Relaxed surfaces of MnFe2O4 (Fd-3m)

Miller indices refer to the conventional cell with roughly a = 8.6 Å. A slab's termination, or an adsorbate's site, needn't be the most stable one. Unless it was free, the lattice is the bulk crystal's, which may come from another functional.

A (311) slab (16 Fe, 8 Mn and 32 O atoms, net moment 40 μB), relaxed in r2SCAN+U with the first 24 atoms held:
56
Lattice="6.0335 0 0 -3.0167 10.0054 0 0 0 24.0144" pbc="T T F"
O 4.525 1.446 9.944
Mn -1.508 9.551 10.121
Fe 0 2.729 10.443
Fe 3.017 2.729 10.443
Fe 1.508 7.731 10.443
Mn -1.508 5.912 10.764
O 1.508 4.011 10.941
O 4.525 3.929 11.115
O 0.136 9.055 11.173
O 2.881 9.055 11.173
Fe 4.525 0.455 11.729
O -0.136 1.86 12.285
O 3.153 1.86 12.285
O 1.508 6.986 12.343
O -1.508 6.904 12.517
Mn 1.508 5.003 12.694
Fe 4.525 3.184 13.015
Fe 0 8.186 13.015
Fe 3.017 8.186 13.015
Mn 1.508 1.364 13.337
O 1.508 9.469 13.514
O -0.136 4.507 13.745
O 3.153 4.507 13.745
O -1.508 9.387 13.688
O -0.04 1.166 7.322
O 3.057 1.166 7.322
O -1.508 6.076 7.336
O 1.508 6.154 7.465
Mn 4.525 4.155 7.696
Fe 1.508 2.003 7.938
Fe -0.068 7.222 8
Fe 3.084 7.222 8
Mn 4.525 0.489 8.073
O -1.508 8.434 8.473
O 0.154 3.596 8.614
O 2.863 3.596 8.614
O 1.508 8.576 8.571
Fe 1.508 4.979 9.058
O 0.149 6.395 9.796
O 2.867 6.395 9.796
O 1.508 1.512 9.88
Fe -1.508 5.941 14.322
O -0.144 7.29 14.9
O 3.161 7.29 14.9
O 4.525 2.426 15.067
O 1.508 2.42 15.189
Mn 4.525 0.359 15.385
Fe -0.007 3.768 15.537
Fe 3.023 3.768 15.537
Fe -1.508 8.67 15.527
Mn 1.508 6.682 15.788
O 4.525 4.882 16.071
O 1.508 4.788 16.241
O -2.901 9.734 16.377
O -0.116 9.734 16.377
Fe 1.508 1.013 16.474

A (331) slab (24 Fe, 12 Mn and 48 O atoms, net moment 60 μB), relaxed in r2SCAN+U with the first 31 atoms held:
84
Lattice="6.0335 0 0 3.0167 13.1496 0 0 0 26.1156" pbc="T T F"
O 4.525 0.471 11.011
O 1.508 0.284 11.055
Mn 4.525 5.883 11.146
Fe 4.525 11.419 11.39
Mn 1.508 3.806 11.635
O 4.525 9.405 11.725
O 7.542 9.219 11.769
O 3.153 2.675 11.902
O 5.898 2.675 11.902
Fe 3.017 0.692 12.369
Fe 6.033 0.692 12.369
Fe 7.542 7.267 12.369
O 3.153 11.859 12.836
O 5.898 11.859 12.836
O 4.525 5.128 13.013
O 1.508 5.315 12.968
Mn 7.542 10.727 13.103
Fe 4.525 3.114 13.348
Mn 4.525 8.651 13.592
O 1.508 0.914 13.727
O 4.525 1.1 13.683
O 2.881 7.519 13.859
O 6.169 7.519 13.859
Fe 3.017 5.537 14.326
Fe 6.033 5.537 14.326
Fe 4.525 12.112 14.326
O 3.153 3.554 14.794
O 5.898 3.554 14.794
O 4.525 10.16 14.926
O 7.542 9.973 14.97
Mn 1.508 2.422 15.061
O 4.525 3.617 7.259
Fe 4.525 1.699 7.692
O 7.542 13.104 7.829
O 4.525 12.51 7.949
Mn 4.525 7.189 7.966
O 2.97 6.057 8.094
O 6.08 6.057 8.094
Fe 3.126 4.205 8.535
Fe 5.924 4.205 8.535
Fe 4.525 10.895 8.609
O 4.525 8.911 8.94
O 3.087 2.198 8.987
O 5.963 2.198 8.987
Mn 1.508 0.916 9.08
O 7.542 8.561 9.142
Fe 7.542 6.589 9.286
Mn 7.542 12.163 9.498
O 1.508 4.496 9.695
O 4.525 4.349 9.915
O 3.11 11.004 10.001
O 5.94 11.004 10.001
Fe 4.525 2.369 10.44
Fe 2.984 8.992 10.372
Fe 6.066 8.992 10.372
O 2.89 7.01 10.907
O 6.16 7.01 10.907
Fe 7.542 7.95 15.223
Mn 4.525 0.221 15.424
O 4.525 5.74 15.74
O 1.508 5.94 15.674
O 3.142 12.326 15.89
O 5.908 12.326 15.89
Fe 4.525 3.854 16.338
Fe 3.044 10.378 16.307
Fe 6.006 10.378 16.307
O 4.525 1.789 16.703
O 2.908 8.379 16.706
O 6.143 8.379 16.706
O 1.508 1.532 16.807
Mn 4.525 7.318 16.868
Fe 4.525 12.681 17.462
Mn 1.508 5.16 17.635
O 4.525 10.756 17.606
O 3.05 3.834 17.748
O 6 3.834 17.748
O 7.542 10.443 17.796
Fe 3.017 1.987 17.902
Fe 6.033 1.987 17.902
Fe 7.542 8.454 18.07
Mn 7.542 12.239 18.624
O 2.973 0.273 18.668
O 6.077 0.273 18.668
O 7.542 6.808 18.701

A (211) slab (24 Fe, 12 Mn and 48 O atoms, net moment 60 μB), relaxed in r2SCAN+U with the first 36 atoms held:
84
Lattice="6.0335 0 0 0 14.7789 0 0 0 24.7303" pbc="T T F"
O 1.508 13.492 10.467
Mn 4.525 0.616 10.623
Fe 1.508 2.463 10.623
Mn 4.525 4.311 10.623
O 4.525 6.324 10.623
Fe 4.525 9.853 10.623
O 4.525 13.381 10.623
O 1.508 6.213 10.78
O 3.153 11.14 11.416
O 5.898 11.14 11.416
Fe 0 7.389 11.494
Fe 3.017 7.389 11.494
O 0.136 3.639 11.573
O 2.881 3.639 11.573
O 4.525 8.566 12.208
O 1.508 1.398 12.365
Fe 1.508 4.926 12.365
O 1.508 8.455 12.365
Mn 1.508 10.468 12.365
Fe 4.525 12.316 12.365
Mn 1.508 14.163 12.365
O 4.525 1.287 12.522
Fe 0 2.463 13.236
Fe 3.017 2.463 13.236
O 0.136 6.213 13.158
O 2.881 6.213 13.158
O 3.153 13.492 13.314
O 5.898 13.492 13.314
O 1.508 3.639 13.95
Fe 4.525 0 14.107
O 4.525 3.528 14.107
Mn 4.525 5.542 14.107
Fe 1.508 7.389 14.107
Mn 4.525 9.237 14.107
O 4.525 11.251 14.107
O 1.508 11.14 14.264
O 4.525 1.577 7.153
Mn 4.525 14.453 7.343
O 1.508 1.446 7.409
Fe 1.508 12.382 7.406
O 0.099 13.54 8.004
O 2.918 13.54 8.004
Fe 3.066 2.481 8.107
Fe 5.984 2.481 8.107
O 0.073 6.521 8.094
O 2.943 6.521 8.094
Fe 1.508 0.056 8.836
O 4.525 3.561 8.795
Mn 1.508 5.677 8.754
O 1.508 11.119 8.83
O 1.508 3.67 8.876
Fe 4.525 7.183 8.873
Mn 1.508 9.109 9.008
O 4.525 11.184 9.087
O 0.132 1.282 9.701
O 2.884 1.282 9.701
Fe 3.05 12.276 9.778
Fe 6 12.276 9.778
O 3.183 8.577 9.862
O 5.867 8.577 9.862
O 3.153 1.299 14.907
O 5.898 1.299 14.907
O 0.135 8.558 15.03
O 2.882 8.558 15.03
Fe 3.033 12.395 15.056
Fe 6.018 12.395 15.056
O 4.525 13.538 15.64
Mn 1.508 0.506 15.656
Fe 4.525 2.487 15.792
O 1.508 13.39 15.752
Fe 1.508 9.977 15.883
Mn 1.508 4.172 15.954
O 1.508 6.278 15.966
O 4.525 6.274 16.101
O 3.071 11.026 16.57
O 5.979 11.026 16.57
Fe 0.026 7.52 16.657
Fe 2.991 7.52 16.657
O 3.137 3.415 16.815
O 5.913 3.415 16.815
Fe 4.525 4.659 17.128
Mn 4.525 10.231 17.235
O 1.508 8.531 17.379
O 4.525 8.399 17.581

A (110) slab (16 Fe, 8 Mn and 32 O atoms, net moment 40 μB), relaxed in r2SCAN+U with the first 28 atoms held:
56
Lattice="6.0335 0 0 0 8.5326 0 0 0 24.9744" pbc="T T F"
O 4.525 0.096 10.157
O 1.508 8.437 10.157
Fe 4.525 2.133 10.293
Fe 1.508 6.399 10.293
O 4.525 4.17 10.428
O 1.508 4.362 10.428
Mn 1.508 1.067 11.801
O 3.153 2.229 11.801
O 5.898 2.229 11.801
Fe 0 4.266 11.801
Fe 3.017 4.266 11.801
O 0.136 6.303 11.801
O 2.881 6.303 11.801
Mn 4.525 7.466 11.801
O 4.525 4.17 13.173
O 1.508 4.362 13.173
Fe 4.525 2.133 13.309
Fe 1.508 6.399 13.309
O 4.525 0.096 13.445
O 1.508 8.437 13.445
Fe 0 0 14.818
Fe 3.017 0 14.818
O 3.153 2.037 14.818
O 5.898 2.037 14.818
Mn 1.508 3.2 14.818
Mn 4.525 5.333 14.818
O 0.136 6.495 14.818
O 2.881 6.495 14.818
O 4.454 0.386 7.434
O 0.742 4.551 7.437
O 1.443 8.21 7.406
O 3.44 3.881 7.511
Fe 1.346 6.307 7.522
Fe 4.382 2.265 7.553
Mn 1.708 3.358 8.455
Fe 6.021 0.065 8.721
O 5.965 2.202 8.724
Mn 4.545 5.194 8.654
Fe 2.979 8.474 8.718
O 2.865 6.415 8.753
O 6.006 6.576 8.901
O 2.957 1.973 8.972
O 4.528 0.1 16.237
O 1.506 8.433 16.237
Fe 4.493 2.109 16.449
O 4.533 4.129 16.359
O 1.504 4.404 16.36
Fe 1.542 6.423 16.449
Fe 0.002 4.266 17.517
Mn 1.508 1.336 17.586
Mn 4.528 7.196 17.586
O 3.121 2.35 17.845
O 5.958 2.411 17.838
Fe 3.018 4.267 17.796
O 0.077 6.121 17.839
O 2.915 6.183 17.844

A (111) slab (24 Fe, 12 Mn and 48 O atoms, net moment 60 μB), relaxed in r2SCAN+U:
84
Lattice="6.0335 0 0 0 10.4503 0 0 0 29.0589" pbc="T T F"
Fe 4.525 2.704 7.359
Mn 1.508 4.477 7.983
O 4.525 1.008 8.243
Mn 4.525 9.614 8.19
O 3.092 3.426 8.355
O 5.958 3.426 8.355
O 1.508 6.263 8.522
O 3.058 8.678 8.519
O 5.993 8.678 8.519
O 1.508 0.874 8.587
O 4.525 6.048 8.596
Fe 3.018 6.957 9.521
Fe 6.033 6.957 9.521
Fe 1.508 9.57 9.537
Fe 0.061 1.739 9.604
Fe 2.956 1.739 9.604
Fe 4.525 4.423 9.65
O 4.525 2.589 10.577
O 1.508 7.883 10.629
O 0.112 0.095 10.766
O 2.904 0.095 10.766
O 1.508 2.492 10.773
O 3.148 5.276 10.812
O 5.902 5.276 10.812
O 4.525 7.669 10.815
Mn 1.508 4.375 11.498
Mn 4.525 9.553 11.475
Fe 1.508 0.848 12.073
Fe 4.525 6.125 12.058
Mn 4.525 2.616 12.63
Mn 1.508 7.834 12.637
O 0.137 1.67 13.332
O 2.88 1.67 13.332
O 1.508 9.735 13.333
O 4.525 4.5 13.363
O 3.142 6.887 13.361
O 5.908 6.887 13.361
O 1.508 4.353 13.491
O 4.525 9.58 13.471
Fe 3.025 0.003 14.529
Fe 6.025 0.003 14.529
Fe 1.508 2.613 14.529
Fe 3.025 5.223 14.53
Fe 6.025 5.223 14.53
Fe 4.525 7.838 14.529
O 1.508 0.872 15.568
O 4.525 6.095 15.588
O 4.525 0.725 15.696
O 0.137 3.555 15.727
O 2.88 3.555 15.727
O 1.508 5.94 15.726
O 3.142 8.788 15.698
O 5.908 8.788 15.698
Mn 4.525 2.609 16.429
Mn 1.508 7.841 16.422
Fe 1.508 4.377 16.986
Fe 4.525 9.55 17.001
Mn 1.508 0.85 17.561
Mn 4.525 6.122 17.584
O 4.525 8.007 18.244
O 3.148 10.399 18.247
O 5.902 10.399 18.247
O 1.508 2.733 18.286
O 0.112 5.13 18.293
O 2.904 5.13 18.293
O 1.508 7.792 18.43
O 4.525 2.636 18.482
Fe 4.525 0.802 19.408
Fe 0.061 3.486 19.455
Fe 2.956 3.486 19.455
Fe 1.508 6.106 19.522
Fe 3.018 8.719 19.538
Fe 6.033 8.719 19.538
O 1.508 4.351 20.472
O 3.058 6.998 20.54
O 5.993 6.998 20.54
O 1.508 9.412 20.537
O 4.525 9.627 20.463
O 3.092 1.799 20.704
O 5.958 1.799 20.704
O 4.525 4.217 20.816
Mn 4.525 6.062 20.869
Mn 1.508 0.748 21.076
Fe 4.525 2.521 21.7
